Relaxed structures from a DFT study of the etch step *RhF + *F → RhF2(g) (the Rh is an adatom, and takes F from the terrace) on Rh(111) with 9.1 F per nm² on its terrace

They can include metastable forms and reference structures, such as a clean host or a free molecule. Learned potentials proposed many of the starting structures, and made any amorphous part.

A slab (F10Rh65), relaxed in r2SCAN+rVV10 with the first 32 atoms held:
75
Lattice="10.7142 0 0 -5.3571 9.2788 0 0 0 22.5" pbc="T T F"
Rh 0 1.546 6
Rh 2.679 1.546 6
Rh 5.357 1.546 6
Rh 8.036 1.546 6
Rh -1.339 3.866 6
Rh 1.339 3.866 6
Rh 4.018 3.866 6
Rh 6.696 3.866 6
Rh -2.679 6.186 6
Rh 0 6.186 6
Rh 2.679 6.186 6
Rh 5.357 6.186 6
Rh -4.018 8.506 6
Rh -1.339 8.506 6
Rh 1.339 8.506 6
Rh 4.018 8.506 6
Rh 1.339 0.773 8.187
Rh 4.018 0.773 8.187
Rh 6.696 0.773 8.187
Rh 9.375 0.773 8.187
Rh 0 3.093 8.187
Rh 2.679 3.093 8.187
Rh 5.357 3.093 8.187
Rh 8.036 3.093 8.187
Rh -1.339 5.413 8.187
Rh 1.339 5.413 8.187
Rh 4.018 5.413 8.187
Rh 6.696 5.413 8.187
Rh -2.679 7.732 8.187
Rh 0 7.732 8.187
Rh 2.679 7.732 8.187
Rh 5.357 7.732 8.187
Rh 0.02 0.009 10.313
Rh 5.338 0.006 10.309
Rh 8.034 0.02 10.349
Rh -1.333 2.32 10.313
Rh 6.69 2.32 10.315
Rh -4.007 6.952 10.327
Rh -1.347 6.95 10.327
Rh 1.341 2.304 10.388
Rh 4.016 2.304 10.386
Rh -0.009 4.649 10.387
Rh 2.677 4.614 10.415
Rh 8.037 4.613 10.396
Rh 5.367 4.651 10.384
Rh 1.338 6.972 10.353
Rh 4.02 6.974 10.354
Rh -2.678 9.26 10.413
Rh 8.034 1.55 12.438
Rh 0.022 1.484 12.492
Rh 2.68 1.516 12.538
Rh 5.336 1.49 12.488
Rh -1.316 3.899 12.517
Rh 4.044 3.856 12.548
Rh 6.665 3.902 12.523
Rh -2.676 6.174 12.482
Rh -0.001 6.204 12.508
Rh 5.359 6.209 12.504
Rh 2.682 6.319 12.5
Rh -3.995 8.47 12.515
Rh -1.359 8.473 12.514
Rh 1.344 8.522 12.485
Rh 4.01 8.52 12.48
Rh 1.33 3.857 12.555
F 8.03 3.042 14
F 6.328 0.613 14.093
F 9.716 0.585 14.09
F 0.055 3.495 14.136
F -0.385 7.485 14.111
F 5.757 7.475 14.114
F 5.293 3.622 14.171
F 2.683 1.675 14.443
Rh 2.677 4.898 14.362
F -2.672 5.985 14.369
F 2.451 5.077 16.173

A slab (F10Rh65, net moment 3.5 μB), relaxed in r2SCAN+rVV10 with the first 32 atoms held:
75
Lattice="10.7142 0 0 -5.3571 9.2788 0 0 0 22.5" pbc="T T F"
Rh 0 1.546 6
Rh 2.679 1.546 6
Rh 5.357 1.546 6
Rh 8.036 1.546 6
Rh -1.339 3.866 6
Rh 1.339 3.866 6
Rh 4.018 3.866 6
Rh 6.696 3.866 6
Rh -2.679 6.186 6
Rh 0 6.186 6
Rh 2.679 6.186 6
Rh 5.357 6.186 6
Rh -4.018 8.506 6
Rh -1.339 8.506 6
Rh 1.339 8.506 6
Rh 4.018 8.506 6
Rh 1.339 0.773 8.187
Rh 4.018 0.773 8.187
Rh 6.696 0.773 8.187
Rh 9.375 0.773 8.187
Rh 0 3.093 8.187
Rh 2.679 3.093 8.187
Rh 5.357 3.093 8.187
Rh 8.036 3.093 8.187
Rh -1.339 5.413 8.187
Rh 1.339 5.413 8.187
Rh 4.018 5.413 8.187
Rh 6.696 5.413 8.187
Rh -2.679 7.732 8.187
Rh 0 7.732 8.187
Rh 2.679 7.732 8.187
Rh 5.357 7.732 8.187
Rh 6.703 2.315 10.327
Rh 9.368 2.315 10.327
Rh -2.678 4.654 10.322
Rh -4.013 6.956 10.323
Rh -1.344 6.955 10.324
Rh -5.348 9.274 10.31
Rh -0.009 9.274 10.31
Rh 1.328 2.3 10.387
Rh 4.03 2.299 10.387
Rh -0.009 4.646 10.396
Rh 2.679 4.6 10.394
Rh 5.366 4.646 10.396
Rh 1.349 6.96 10.371
Rh 4.009 6.96 10.37
Rh -2.678 9.264 10.424
Rh 2.679 9.269 10.384
Rh 0.01 1.534 12.485
Rh 5.347 1.533 12.486
Rh 8.036 1.555 12.469
Rh -1.351 3.889 12.488
Rh 1.284 3.88 12.522
Rh 4.073 3.879 12.522
Rh 6.708 3.889 12.488
Rh -2.679 6.192 12.482
Rh -0.018 6.176 12.494
Rh 2.678 6.185 12.547
Rh 5.375 6.176 12.494
Rh -3.997 8.497 12.508
Rh -1.36 8.497 12.508
Rh 1.346 8.488 12.5
Rh 4.011 8.488 12.5
Rh 2.678 1.524 12.557
F 6.446 0.807 14.083
F 9.621 0.814 14.082
F 8.035 3.356 14.061
F -0.189 7.586 14.064
F 5.539 7.59 14.062
F -2.682 6.214 14.384
F 2.676 1.842 14.616
F 0.713 3.85 14.607
F 4.643 3.847 14.607
F 2.679 5.841 14.601
Rh 2.678 3.84 14.704

A slab (F10Rh65), relaxed in r2SCAN+rVV10 with the first 32 atoms held:
75
Lattice="10.7142 0 0 -5.3571 9.2788 0 0 0 22.5" pbc="T T F"
Rh 0 1.546 6
Rh 2.679 1.546 6
Rh 5.357 1.546 6
Rh 8.036 1.546 6
Rh -1.339 3.866 6
Rh 1.339 3.866 6
Rh 4.018 3.866 6
Rh 6.696 3.866 6
Rh -2.679 6.186 6
Rh 0 6.186 6
Rh 2.679 6.186 6
Rh 5.357 6.186 6
Rh -4.018 8.506 6
Rh -1.339 8.506 6
Rh 1.339 8.506 6
Rh 4.018 8.506 6
Rh 1.339 0.773 8.187
Rh 4.018 0.773 8.187
Rh 6.696 0.773 8.187
Rh 9.375 0.773 8.187
Rh 0 3.093 8.187
Rh 2.679 3.093 8.187
Rh 5.357 3.093 8.187
Rh 8.036 3.093 8.187
Rh -1.339 5.413 8.187
Rh 1.339 5.413 8.187
Rh 4.018 5.413 8.187
Rh 6.696 5.413 8.187
Rh -2.679 7.732 8.187
Rh 0 7.732 8.187
Rh 2.679 7.732 8.187
Rh 5.357 7.732 8.187
Rh 2.675 0.01 10.317
Rh 1.356 2.326 10.308
Rh 0.008 4.637 10.307
Rh 1.325 6.939 10.349
Rh 6.69 6.963 10.307
Rh -5.348 9.273 10.344
Rh 5.364 0.005 10.401
Rh 8.061 0.003 10.37
Rh -1.322 2.327 10.398
Rh 4.005 2.321 10.373
Rh 6.688 2.323 10.404
Rh 8.016 4.639 10.363
Rh 2.711 4.651 10.415
Rh 5.345 4.66 10.366
Rh 4.025 6.942 10.352
Rh -1.355 6.974 10.37
Rh -2.666 6.183 12.449
Rh -4.022 8.513 12.439
Rh 5.405 1.479 12.532
Rh 8.089 1.546 12.521
Rh 0.023 1.554 12.518
Rh 2.645 1.571 12.492
Rh 1.272 3.823 12.457
Rh 6.751 3.839 12.486
Rh -1.302 3.867 12.52
Rh -0.004 6.131 12.487
Rh -1.294 8.497 12.532
Rh 1.344 8.487 12.485
Rh 4.029 8.529 12.478
Rh 4.034 3.853 12.57
Rh 2.631 6.232 12.566
Rh 5.302 6.2 12.55
F 6.725 5.335 14.023
F -2.725 7.788 14.011
F 1.31 1.263 14.139
F 5.258 3.06 14.061
F 4.92 7.629 14.118
F 4.634 0.402 14.16
F -0.829 5.116 14.163
F 2.036 7.523 14.174
F 8.105 1.548 14.423
Rh 2.482 4.516 14.363
F 2.699 4.11 16.141

A slab (F10Rh65), relaxed in r2SCAN+rVV10 with the first 32 atoms held:
75
Lattice="10.7142 0 0 -5.3571 9.2788 0 0 0 22.5" pbc="T T F"
Rh 0 1.546 6
Rh 2.679 1.546 6
Rh 5.357 1.546 6
Rh 8.036 1.546 6
Rh -1.339 3.866 6
Rh 1.339 3.866 6
Rh 4.018 3.866 6
Rh 6.696 3.866 6
Rh -2.679 6.186 6
Rh 0 6.186 6
Rh 2.679 6.186 6
Rh 5.357 6.186 6
Rh -4.018 8.506 6
Rh -1.339 8.506 6
Rh 1.339 8.506 6
Rh 4.018 8.506 6
Rh 1.339 0.773 8.187
Rh 4.018 0.773 8.187
Rh 6.696 0.773 8.187
Rh 9.375 0.773 8.187
Rh 0 3.093 8.187
Rh 2.679 3.093 8.187
Rh 5.357 3.093 8.187
Rh 8.036 3.093 8.187
Rh -1.339 5.413 8.187
Rh 1.339 5.413 8.187
Rh 4.018 5.413 8.187
Rh 6.696 5.413 8.187
Rh -2.679 7.732 8.187
Rh 0 7.732 8.187
Rh 2.679 7.732 8.187
Rh 5.357 7.732 8.187
Rh -1.332 2.31 10.309
Rh 4.014 2.327 10.313
Rh -2.669 4.634 10.303
Rh 1.311 6.935 10.341
Rh -4.017 6.957 10.308
Rh -2.688 9.269 10.335
Rh 0.027 0.001 10.4
Rh 8.04 0.005 10.361
Rh 1.343 2.298 10.386
Rh 6.696 2.308 10.409
Rh -0.017 4.618 10.374
Rh 2.647 4.655 10.414
Rh 5.369 4.656 10.373
Rh -1.354 6.936 10.366
Rh 4.022 6.96 10.368
Rh -0.007 9.248 10.384
Rh 3.991 8.5 12.442
Rh 0.058 1.534 12.549
Rh 5.337 1.542 12.522
Rh 7.982 1.509 12.506
Rh 2.73 1.571 12.496
Rh 4.084 3.831 12.47
Rh 6.674 3.845 12.5
Rh -1.352 3.866 12.468
Rh -2.665 6.155 12.464
Rh -0.03 6.158 12.515
Rh 5.314 6.164 12.497
Rh -1.327 8.475 12.48
Rh 1.272 8.497 12.505
Rh 1.307 3.826 12.554
Rh 2.624 6.229 12.57
Rh -3.95 8.533 12.553
F 9.339 0.791 14.022
F 8.157 3.174 14.042
F 6.832 5.461 14.038
F 5.322 7.689 14.015
F 2.268 7.636 14.126
F -2.58 8.257 14.123
F 4.085 1.438 14.17
F 0.594 2.817 14.208
Rh 2.89 4.569 14.368
F -0.052 5.982 14.419
F 3.369 4.942 16.104

A slab (F10Rh65, net moment 5.7 μB), relaxed in r2SCAN+rVV10 with the first 32 atoms held:
75
Lattice="10.7142 0 0 -5.3571 9.2788 0 0 0 22.5" pbc="T T F"
Rh 0 1.546 6
Rh 2.679 1.546 6
Rh 5.357 1.546 6
Rh 8.036 1.546 6
Rh -1.339 3.866 6
Rh 1.339 3.866 6
Rh 4.018 3.866 6
Rh 6.696 3.866 6
Rh -2.679 6.186 6
Rh 0 6.186 6
Rh 2.679 6.186 6
Rh 5.357 6.186 6
Rh -4.018 8.506 6
Rh -1.339 8.506 6
Rh 1.339 8.506 6
Rh 4.018 8.506 6
Rh 1.339 0.773 8.187
Rh 4.018 0.773 8.187
Rh 6.696 0.773 8.187
Rh 9.375 0.773 8.187
Rh 0 3.093 8.187
Rh 2.679 3.093 8.187
Rh 5.357 3.093 8.187
Rh 8.036 3.093 8.187
Rh -1.339 5.413 8.187
Rh 1.339 5.413 8.187
Rh 4.018 5.413 8.187
Rh 6.696 5.413 8.187
Rh -2.679 7.732 8.187
Rh 0 7.732 8.187
Rh 2.679 7.732 8.187
Rh 5.357 7.732 8.187
Rh -1.332 2.306 10.309
Rh 4.009 2.315 10.317
Rh -2.677 4.636 10.312
Rh 2.655 4.626 10.327
Rh 1.324 6.943 10.333
Rh 6.698 6.944 10.324
Rh -2.692 9.252 10.349
Rh 8.043 0.001 10.361
Rh 1.336 2.273 10.382
Rh 6.685 2.307 10.409
Rh -0.02 4.606 10.381
Rh 5.366 4.637 10.392
Rh -1.338 6.925 10.397
Rh 4.026 6.946 10.361
Rh -0.008 9.249 10.39
Rh 5.37 9.234 10.392
Rh 2.653 6.151 12.442
Rh 0.008 1.535 12.489
Rh 8.011 1.53 12.504
Rh 2.699 1.575 12.493
Rh 5.319 1.566 12.517
Rh 1.3 3.806 12.527
Rh 6.652 3.841 12.508
Rh -1.34 3.859 12.487
Rh 3.97 3.884 12.509
Rh -2.652 6.149 12.481
Rh 5.314 6.162 12.521
Rh -1.298 8.471 12.49
Rh 1.302 8.495 12.502
Rh 3.949 8.504 12.511
Rh 0.012 6.151 12.563
Rh -3.947 8.543 12.563
F 6.823 5.514 14.045
F 5.391 7.835 14.005
F 9.625 1.107 14.12
F 8.108 3.223 14.05
F -2.523 8.267 14.134
F 4.064 1.512 14.162
F 2.384 8.227 14.172
F 0.56 5.941 14.488
F 1.19 3.425 14.564
Rh 2.59 4.873 14.633
F 4.118 5.814 15.133

A slab (F10Rh65, net moment 5.6 μB), relaxed in r2SCAN+rVV10 with the first 32 atoms held:
75
Lattice="10.7142 0 0 -5.3571 9.2788 0 0 0 22.5" pbc="T T F"
Rh 0 1.546 6
Rh 2.679 1.546 6
Rh 5.357 1.546 6
Rh 8.036 1.546 6
Rh -1.339 3.866 6
Rh 1.339 3.866 6
Rh 4.018 3.866 6
Rh 6.696 3.866 6
Rh -2.679 6.186 6
Rh 0 6.186 6
Rh 2.679 6.186 6
Rh 5.357 6.186 6
Rh -4.018 8.506 6
Rh -1.339 8.506 6
Rh 1.339 8.506 6
Rh 4.018 8.506 6
Rh 1.339 0.773 8.187
Rh 4.018 0.773 8.187
Rh 6.696 0.773 8.187
Rh 9.375 0.773 8.187
Rh 0 3.093 8.187
Rh 2.679 3.093 8.187
Rh 5.357 3.093 8.187
Rh 8.036 3.093 8.187
Rh -1.339 5.413 8.187
Rh 1.339 5.413 8.187
Rh 4.018 5.413 8.187
Rh 6.696 5.413 8.187
Rh -2.679 7.732 8.187
Rh 0 7.732 8.187
Rh 2.679 7.732 8.187
Rh 5.357 7.732 8.187
Rh 2.674 0.007 10.327
Rh 1.353 2.325 10.311
Rh 0.005 4.636 10.308
Rh 1.321 6.941 10.349
Rh -4.019 6.964 10.321
Rh -5.35 9.274 10.345
Rh 5.364 0.004 10.404
Rh 8.059 0.003 10.374
Rh -1.323 2.329 10.404
Rh 4.005 2.319 10.377
Rh 6.686 2.324 10.408
Rh 8.015 4.638 10.366
Rh 2.713 4.655 10.398
Rh 5.347 4.66 10.369
Rh 4.027 6.946 10.353
Rh -1.355 6.973 10.372
Rh 1.293 3.836 12.448
Rh 5.397 1.482 12.535
Rh 8.084 1.548 12.522
Rh 0.02 1.566 12.518
Rh 2.644 1.577 12.493
Rh 6.743 3.841 12.494
Rh -1.297 3.863 12.521
Rh -0.002 6.13 12.487
Rh -2.668 6.182 12.463
Rh -4.025 8.518 12.451
Rh -1.294 8.499 12.542
Rh 1.346 8.48 12.488
Rh 4.023 8.531 12.477
Rh 4.005 3.871 12.568
Rh 2.632 6.213 12.577
Rh 5.305 6.198 12.551
F 6.723 5.333 14.035
F -2.701 7.785 14.022
F 1.313 1.261 14.137
F 5.241 3.075 14.059
F 4.945 7.66 14.115
F 4.666 0.398 14.17
F -0.842 5.121 14.159
F 2.065 7.49 14.177
F 8.087 1.539 14.425
Rh 2.476 4.519 14.431
F 2.445 4.063 16.216

A slab (F8Rh64, net moment 2.8 μB), relaxed in r2SCAN+rVV10 with the first 32 atoms held:
72
Lattice="10.7142 0 0 -5.3571 9.2788 0 0 0 22.5" pbc="T T F"
Rh 0 1.546 6
Rh 2.679 1.546 6
Rh 5.357 1.546 6
Rh 8.036 1.546 6
Rh -1.339 3.866 6
Rh 1.339 3.866 6
Rh 4.018 3.866 6
Rh 6.696 3.866 6
Rh -2.679 6.186 6
Rh 0 6.186 6
Rh 2.679 6.186 6
Rh 5.357 6.186 6
Rh -4.018 8.506 6
Rh -1.339 8.506 6
Rh 1.339 8.506 6
Rh 4.018 8.506 6
Rh 1.339 0.773 8.187
Rh 4.018 0.773 8.187
Rh 6.696 0.773 8.187
Rh 9.375 0.773 8.187
Rh 0 3.093 8.187
Rh 2.679 3.093 8.187
Rh 5.357 3.093 8.187
Rh 8.036 3.093 8.187
Rh -1.339 5.413 8.187
Rh 1.339 5.413 8.187
Rh 4.018 5.413 8.187
Rh 6.696 5.413 8.187
Rh -2.679 7.732 8.187
Rh 0 7.732 8.187
Rh 2.679 7.732 8.187
Rh 5.357 7.732 8.187
Rh 1.346 2.324 10.31
Rh -0.005 4.638 10.305
Rh 5.356 4.652 10.345
Rh 1.32 6.95 10.344
Rh -4.014 6.962 10.332
Rh -5.35 9.274 10.346
Rh 8.056 0.008 10.378
Rh -1.333 2.334 10.408
Rh 4.008 2.311 10.366
Rh 6.693 2.322 10.408
Rh -2.682 4.649 10.357
Rh 2.679 4.667 10.358
Rh -1.35 6.98 10.369
Rh 4.032 6.951 10.353
Rh -2.685 9.275 10.351
Rh 0.011 9.261 10.38
Rh 0.02 1.586 12.51
Rh 2.656 1.61 12.493
Rh 5.364 1.554 12.511
Rh 8.049 1.569 12.524
Rh 6.667 3.835 12.508
Rh -1.306 3.865 12.515
Rh 1.359 3.874 12.462
Rh 3.988 3.874 12.485
Rh 0.005 6.136 12.488
Rh 5.311 6.135 12.548
Rh -2.679 6.164 12.467
Rh 2.64 6.166 12.517
Rh -4.027 8.517 12.482
Rh 1.356 8.464 12.501
Rh 4.012 8.537 12.47
Rh -1.272 8.527 12.562
F -2.621 7.668 14.034
F 1.334 1.396 14.14
F 6.396 5.048 14.142
F -0.776 5.075 14.147
F 2.141 7.4 14.146
F 5.167 7.801 14.059
F 4.664 0.605 14.177
F 8.075 1.492 14.428

A slab (F8Rh64, net moment 3.7 μB), relaxed in r2SCAN+rVV10 with the first 32 atoms held:
72
Lattice="10.7142 0 0 -5.3571 9.2788 0 0 0 22.5" pbc="T T F"
Rh 0 1.546 6
Rh 2.679 1.546 6
Rh 5.357 1.546 6
Rh 8.036 1.546 6
Rh -1.339 3.866 6
Rh 1.339 3.866 6
Rh 4.018 3.866 6
Rh 6.696 3.866 6
Rh -2.679 6.186 6
Rh 0 6.186 6
Rh 2.679 6.186 6
Rh 5.357 6.186 6
Rh -4.018 8.506 6
Rh -1.339 8.506 6
Rh 1.339 8.506 6
Rh 4.018 8.506 6
Rh 1.339 0.773 8.187
Rh 4.018 0.773 8.187
Rh 6.696 0.773 8.187
Rh 9.375 0.773 8.187
Rh 0 3.093 8.187
Rh 2.679 3.093 8.187
Rh 5.357 3.093 8.187
Rh 8.036 3.093 8.187
Rh -1.339 5.413 8.187
Rh 1.339 5.413 8.187
Rh 4.018 5.413 8.187
Rh 6.696 5.413 8.187
Rh -2.679 7.732 8.187
Rh 0 7.732 8.187
Rh 2.679 7.732 8.187
Rh 5.357 7.732 8.187
Rh 2.679 0.013 10.35
Rh -1.326 2.312 10.35
Rh 1.326 2.325 10.31
Rh 6.699 2.317 10.318
Rh 2.677 4.646 10.318
Rh 5.35 4.634 10.34
Rh -1.337 6.952 10.32
Rh 4.01 6.98 10.33
Rh 5.345 9.272 10.336
Rh 5.335 0.01 10.406
Rh 8.006 0.016 10.402
Rh 3.996 2.326 10.362
Rh -0.009 4.646 10.432
Rh 8.019 4.656 10.406
Rh 1.354 6.952 10.352
Rh 6.676 6.971 10.396
Rh -0.006 1.547 12.475
Rh 2.691 1.54 12.496
Rh 5.374 1.541 12.522
Rh 8.056 1.546 12.513
Rh -1.322 3.861 12.534
Rh 1.322 3.879 12.508
Rh 4.012 3.875 12.451
Rh 6.693 3.882 12.492
Rh -2.674 6.182 12.522
Rh 0.036 6.171 12.527
Rh 2.689 6.202 12.481
Rh 5.357 6.206 12.507
Rh -4.063 8.496 12.485
Rh -1.347 8.507 12.492
Rh 1.338 8.505 12.525
Rh 3.996 8.521 12.501
F 1.169 0.69 14.05
F 8.615 2.79 14.147
F 5.701 2.867 14.102
F 2.485 3.18 14.074
F 4.049 5.677 14.07
F 0.576 7.42 14.148
F -2.324 7.485 14.112
F 3.937 8.586 14.403

A slab (F8Rh64, net moment 4 μB), relaxed in r2SCAN+rVV10 with the first 32 atoms held:
72
Lattice="10.7142 0 0 -5.3571 9.2788 0 0 0 22.5" pbc="T T F"
Rh 0 1.546 6
Rh 2.679 1.546 6
Rh 5.357 1.546 6
Rh 8.036 1.546 6
Rh -1.339 3.866 6
Rh 1.339 3.866 6
Rh 4.018 3.866 6
Rh 6.696 3.866 6
Rh -2.679 6.186 6
Rh 0 6.186 6
Rh 2.679 6.186 6
Rh 5.357 6.186 6
Rh -4.018 8.506 6
Rh -1.339 8.506 6
Rh 1.339 8.506 6
Rh 4.018 8.506 6
Rh 1.339 0.773 8.187
Rh 4.018 0.773 8.187
Rh 6.696 0.773 8.187
Rh 9.375 0.773 8.187
Rh 0 3.093 8.187
Rh 2.679 3.093 8.187
Rh 5.357 3.093 8.187
Rh 8.036 3.093 8.187
Rh -1.339 5.413 8.187
Rh 1.339 5.413 8.187
Rh 4.018 5.413 8.187
Rh 6.696 5.413 8.187
Rh -2.679 7.732 8.187
Rh 0 7.732 8.187
Rh 2.679 7.732 8.187
Rh 5.357 7.732 8.187
Rh 1.332 2.316 10.331
Rh 4.014 2.323 10.333
Rh 2.682 4.643 10.312
Rh -2.679 4.66 10.347
Rh 1.357 6.932 10.343
Rh 4.024 6.98 10.341
Rh -2.674 9.275 10.326
Rh -0.001 9.266 10.31
Rh 5.351 9.277 10.31
Rh 8.007 0.001 10.356
Rh -1.33 2.321 10.367
Rh 6.703 2.301 10.403
Rh -0.007 4.64 10.436
Rh 5.369 4.619 10.405
Rh -1.348 6.967 10.381
Rh 6.682 6.965 10.412
Rh 2.675 1.547 12.433
Rh 5.36 1.531 12.508
Rh 8.005 1.483 12.517
Rh 0.003 1.56 12.478
Rh -1.328 3.895 12.529
Rh 1.335 3.881 12.521
Rh 4.03 3.852 12.488
Rh 6.695 3.864 12.519
Rh -2.694 6.212 12.523
Rh 0.036 6.176 12.532
Rh 2.713 6.193 12.482
Rh 5.339 6.214 12.526
Rh -4.035 8.505 12.506
Rh -1.347 8.51 12.48
Rh 1.331 8.461 12.488
Rh 3.998 8.516 12.48
F 8.885 0.414 14.141
F 1.134 0.621 14.071
F 4.323 0.657 14.088
F 2.656 3.441 14.087
F 8.036 3.415 14.094
F 4.03 6.059 14.147
F 0.547 7.412 14.141
F -2.673 6.357 14.423

A slab (F10Rh65, net moment 2.6 μB), relaxed in r2SCAN+rVV10 with the first 32 atoms held:
75
Lattice="10.7142 0 0 -5.3571 9.2788 0 0 0 22.5" pbc="T T F"
Rh 0 1.546 6
Rh 2.679 1.546 6
Rh 5.357 1.546 6
Rh 8.036 1.546 6
Rh -1.339 3.866 6
Rh 1.339 3.866 6
Rh 4.018 3.866 6
Rh 6.696 3.866 6
Rh -2.679 6.186 6
Rh 0 6.186 6
Rh 2.679 6.186 6
Rh 5.357 6.186 6
Rh -4.018 8.506 6
Rh -1.339 8.506 6
Rh 1.339 8.506 6
Rh 4.018 8.506 6
Rh 1.339 0.773 8.187
Rh 4.018 0.773 8.187
Rh 6.696 0.773 8.187
Rh 9.375 0.773 8.187
Rh 0 3.093 8.187
Rh 2.679 3.093 8.187
Rh 5.357 3.093 8.187
Rh 8.036 3.093 8.187
Rh -1.339 5.413 8.187
Rh 1.339 5.413 8.187
Rh 4.018 5.413 8.187
Rh 6.696 5.413 8.187
Rh -2.679 7.732 8.187
Rh 0 7.732 8.187
Rh 2.679 7.732 8.187
Rh 5.357 7.732 8.187
Rh 2.67 4.645 10.316
Rh -4.016 6.973 10.347
Rh -5.35 9.275 10.341
Rh -2.69 9.271 10.347
Rh -1.321 2.321 10.362
Rh 1.345 2.298 10.395
Rh 3.999 2.322 10.356
Rh 6.693 2.322 10.406
Rh 0.004 4.633 10.356
Rh -2.667 4.651 10.369
Rh 5.346 4.655 10.355
Rh -1.328 6.952 10.35
Rh 1.346 6.958 10.355
Rh 4.04 6.965 10.395
Rh -0.005 9.263 10.37
Rh 2.685 9.262 10.362
Rh -0.013 1.611 12.52
Rh 2.728 1.607 12.536
Rh 5.372 1.556 12.497
Rh 7.981 1.578 12.493
Rh 6.695 3.848 12.496
Rh -1.342 3.87 12.512
Rh 1.336 3.884 12.51
Rh 4.012 3.87 12.506
Rh 5.33 6.115 12.533
Rh -2.632 6.176 12.49
Rh 0 6.186 12.513
Rh 2.661 6.18 12.509
Rh -4.021 8.507 12.505
Rh -1.309 8.47 12.488
Rh 1.334 8.505 12.512
Rh 3.955 8.486 12.52
F 9.201 0.87 14.034
F 1.343 0.9 14.055
F 4.18 1.239 14.128
F 6.391 5.05 14.124
F -2.35 7.552 14.094
F 5.256 7.667 14.053
F -1.347 3.784 14.419
F 1.404 8.554 14.419
F 3.679 4.067 14.559
Rh 1.961 5.054 14.581
F 0.254 6.04 14.552

A slab (F10Rh65, net moment 4.2 μB), relaxed in r2SCAN+rVV10 with the first 32 atoms held:
75
Lattice="10.7142 0 0 -5.3571 9.2788 0 0 0 22.5" pbc="T T F"
Rh 0 1.546 6
Rh 2.679 1.546 6
Rh 5.357 1.546 6
Rh 8.036 1.546 6
Rh -1.339 3.866 6
Rh 1.339 3.866 6
Rh 4.018 3.866 6
Rh 6.696 3.866 6
Rh -2.679 6.186 6
Rh 0 6.186 6
Rh 2.679 6.186 6
Rh 5.357 6.186 6
Rh -4.018 8.506 6
Rh -1.339 8.506 6
Rh 1.339 8.506 6
Rh 4.018 8.506 6
Rh 1.339 0.773 8.187
Rh 4.018 0.773 8.187
Rh 6.696 0.773 8.187
Rh 9.375 0.773 8.187
Rh 0 3.093 8.187
Rh 2.679 3.093 8.187
Rh 5.357 3.093 8.187
Rh 8.036 3.093 8.187
Rh -1.339 5.413 8.187
Rh 1.339 5.413 8.187
Rh 4.018 5.413 8.187
Rh 6.696 5.413 8.187
Rh -2.679 7.732 8.187
Rh 0 7.732 8.187
Rh 2.679 7.732 8.187
Rh 5.357 7.732 8.187
Rh 2.676 -0.001 10.321
Rh -1.322 2.329 10.347
Rh 2.676 4.642 10.307
Rh 4.006 6.975 10.343
Rh 5.356 9.275 10.328
Rh 5.335 0.014 10.422
Rh 1.342 2.3 10.389
Rh 4.005 2.323 10.373
Rh 6.697 2.307 10.369
Rh -0.009 4.647 10.353
Rh -2.687 4.659 10.393
Rh 5.352 4.661 10.38
Rh -4.022 6.979 10.356
Rh -1.327 6.978 10.365
Rh 1.329 6.971 10.353
Rh 2.683 9.264 10.363
Rh -0.021 1.603 12.503
Rh 2.68 1.599 12.511
Rh 8.036 1.554 12.465
Rh -1.34 3.881 12.504
Rh 1.341 3.883 12.501
Rh 4.007 3.892 12.507
Rh 6.705 3.91 12.505
Rh -2.692 6.164 12.509
Rh -0.006 6.181 12.507
Rh 2.658 6.167 12.481
Rh 5.329 6.186 12.504
Rh -1.329 8.446 12.55
Rh 3.983 8.434 12.541
Rh -4.035 8.506 12.461
Rh 1.343 8.494 12.516
Rh 5.454 1.594 12.553
F 1.325 0.699 14.032
F 4.056 0.847 14.013
F 9.265 0.874 14.031
F -2.35 7.367 14.134
F 6.2 2.835 14.167
F 4.907 7.251 14.187
F -1.381 3.785 14.409
F 1.438 8.56 14.417
F 0.258 6.038 14.548
F 3.677 4.074 14.562
Rh 1.962 5.059 14.583

A slab (F10Rh65, net moment 3.1 μB), relaxed in r2SCAN+rVV10 with the first 32 atoms held:
75
Lattice="10.7142 0 0 -5.3571 9.2788 0 0 0 22.5" pbc="T T F"
Rh 0 1.546 6
Rh 2.679 1.546 6
Rh 5.357 1.546 6
Rh 8.036 1.546 6
Rh -1.339 3.866 6
Rh 1.339 3.866 6
Rh 4.018 3.866 6
Rh 6.696 3.866 6
Rh -2.679 6.186 6
Rh 0 6.186 6
Rh 2.679 6.186 6
Rh 5.357 6.186 6
Rh -4.018 8.506 6
Rh -1.339 8.506 6
Rh 1.339 8.506 6
Rh 4.018 8.506 6
Rh 1.339 0.773 8.187
Rh 4.018 0.773 8.187
Rh 6.696 0.773 8.187
Rh 9.375 0.773 8.187
Rh 0 3.093 8.187
Rh 2.679 3.093 8.187
Rh 5.357 3.093 8.187
Rh 8.036 3.093 8.187
Rh -1.339 5.413 8.187
Rh 1.339 5.413 8.187
Rh 4.018 5.413 8.187
Rh 6.696 5.413 8.187
Rh -2.679 7.732 8.187
Rh 0 7.732 8.187
Rh 2.679 7.732 8.187
Rh 5.357 7.732 8.187
Rh 2.673 0.003 10.31
Rh -1.326 2.33 10.33
Rh 4.023 2.329 10.347
Rh 2.68 4.631 10.311
Rh 6.694 6.953 10.317
Rh 5.35 0.005 10.39
Rh 1.346 2.301 10.389
Rh 6.708 2.313 10.408
Rh 0 4.637 10.357
Rh 8.029 4.648 10.393
Rh 5.361 4.654 10.39
Rh 4.034 6.95 10.362
Rh -1.347 6.961 10.399
Rh 1.334 6.96 10.352
Rh -5.334 9.269 10.363
Rh 2.701 9.261 10.361
Rh 5.398 1.547 12.54
Rh 8.089 1.527 12.484
Rh 0.032 1.575 12.513
Rh 2.638 1.572 12.507
Rh 6.717 3.799 12.545
Rh -1.312 3.875 12.505
Rh 1.341 3.857 12.514
Rh 3.996 3.86 12.505
Rh -2.654 6.176 12.504
Rh -0.006 6.193 12.522
Rh 2.653 6.162 12.482
Rh -4.016 8.53 12.475
Rh -1.32 8.508 12.493
Rh 1.345 8.494 12.505
Rh 3.997 8.458 12.49
Rh 5.283 6.194 12.553
F 6.677 5.373 14.018
F -2.79 7.82 14.046
F 3.871 0.942 14.057
F 9.448 1.071 14.075
F 6.235 2.567 14.175
F 4.713 7.445 14.18
F -1.402 3.849 14.407
F 1.471 8.598 14.405
F 3.696 4.058 14.552
Rh 1.98 5.057 14.575
F 0.276 6.054 14.559
